Relaxed surfaces of IrSbBi (P21/c)

Miller indices refer to the conventional cell with roughly a = 6.8 Å, b = 6.7 Å, c = 6.9 Å, beta = 115.3°. A slab's termination, or an adsorbate's site, needn't be the most stable one. Unless it was free, the lattice is the bulk crystal's, which may come from another functional.

A (100) slab (8 Bi, 8 Ir and 8 Sb atoms), relaxed in RPBE:
24
Lattice="6.8085 0 0 0 6.9779 0 0 0 25.1128" pbc="T T F"
Bi 4.365 1.809 7.288
Bi 5.847 5.298 7.288
Ir 6.791 2.876 8.19
Ir 3.422 6.365 8.19
Sb 0.967 0.414 8.385
Sb 2.438 3.903 8.385
Sb 4.381 0.215 10.416
Sb 5.832 3.704 10.416
Ir 6.782 1.23 10.773
Ir 3.431 4.719 10.773
Bi 2.477 2.209 11.638
Bi 0.927 5.698 11.638
Bi 5.881 1.28 13.475
Bi 4.332 4.769 13.475
Ir 3.378 2.259 14.34
Ir 0.027 5.747 14.34
Sb 0.976 3.274 14.697
Sb 2.428 6.763 14.697
Sb 4.371 3.075 16.728
Sb 5.842 6.564 16.728
Ir 3.387 0.613 16.923
Ir 0.017 4.102 16.923
Bi 0.961 1.68 17.825
Bi 2.443 5.169 17.825

A (100) slab with H added as an adsorbate (8 Bi, 1 H, 8 Ir and 8 Sb atoms), relaxed in RPBE with the first 16 atoms held:
25
Lattice="6.8085 0 0 0 6.9779 0 0 0 25.1128" pbc="T T F"
Bi 4.365 1.809 6.038
Bi 5.847 5.298 6.038
Ir 6.791 2.876 6.94
Ir 3.422 6.365 6.94
Sb 0.967 0.414 7.135
Sb 2.438 3.903 7.135
Sb 4.381 0.215 9.166
Sb 5.832 3.704 9.166
Ir 6.782 1.23 9.523
Ir 3.431 4.719 9.523
Bi 2.477 2.209 10.388
Bi 0.927 5.698 10.388
Bi 5.881 1.28 12.225
Bi 4.332 4.769 12.225
Ir 3.378 2.259 13.09
Ir 0.027 5.747 13.09
Sb 0.97 3.275 13.485
Sb 2.428 6.759 13.456
Sb 4.355 3.15 15.44
Sb 5.861 6.645 15.466
Ir 3.406 0.675 15.651
Ir 6.784 4.235 15.764
Bi 1.022 1.711 16.538
Bi 2.476 5.228 16.611
H 6.405 4.283 17.332
